Relaxed structures: R-3c LaAlO3(01-12) on Cmc21 SrBi2Ta2O9(100)

1 cell of LaAlO3(01-12) on 1 of SrBi2Ta2O9(100), with [01-1-1] along [001]; the film is strained by +3.4% and +3.3% in the plane and −2.1% along its normal. The learned potential PET-MAD placed the film on the substrate, for up to three pairs of terminations. DFT then relaxed up to 6 Å on each side of the interface, with the rest of the substrate held and the rest of the film rigid, and the same atoms of each slab alone.

The strained slab of R-3c LaAlO3(01-12) alone (10 Al, 10 La and 30 O atoms), relaxed in r2SCAN+rVV10:
50
Lattice="5.518 0 0 0 5.5331 0 0 0 32" pbc="T T F"
O 5.368 4.57 6.737
La 5.365 1.155 7.013
O 1.219 2.705 8.427
O 4.008 2.692 8.423
Al 5.369 4.054 8.463
O 1.251 0.167 8.746
O 3.944 0.158 8.735
Al 2.608 1.502 8.788
La 2.619 4.255 10.329
O 5.347 4.009 10.365
La 5.377 1.463 10.497
O 2.603 1.73 10.527
O 1.281 0.012 12.135
O 4.042 0.142 12.155
Al 2.601 1.49 12.322
Al 5.358 4.224 12.277
O 1.148 2.787 12.425
O 3.908 2.932 12.432
O 2.592 1.283 14.148
La 5.359 1.46 14.148
La 2.6 4.26 14.146
O 5.361 4.438 14.148
O 4.055 2.783 15.864
O 1.293 2.936 15.871
Al 2.595 1.476 15.997
Al 5.354 4.243 15.998
O 3.896 0.021 16.124
O 1.139 0.165 16.131
La 5.349 1.493 17.845
O 2.592 1.671 17.847
O 5.341 4.049 17.847
La 2.589 4.226 17.847
O 1.285 0.016 19.563
O 4.042 0.169 19.57
Al 2.585 1.477 19.697
Al 5.344 4.242 19.696
O 1.127 2.787 19.823
O 3.887 2.932 19.83
O 2.585 1.228 21.469
La 5.32 1.475 21.489
O 5.349 4.449 21.621
La 2.559 4.227 21.67
Al 2.574 1.436 23.208
O 1.249 2.779 23.274
O 3.942 2.759 23.266
O 1.159 0.255 23.542
Al 5.324 4.464 23.52
O 3.949 0.223 23.552
La 5.341 1.86 24.987
O 5.341 3.951 25.248
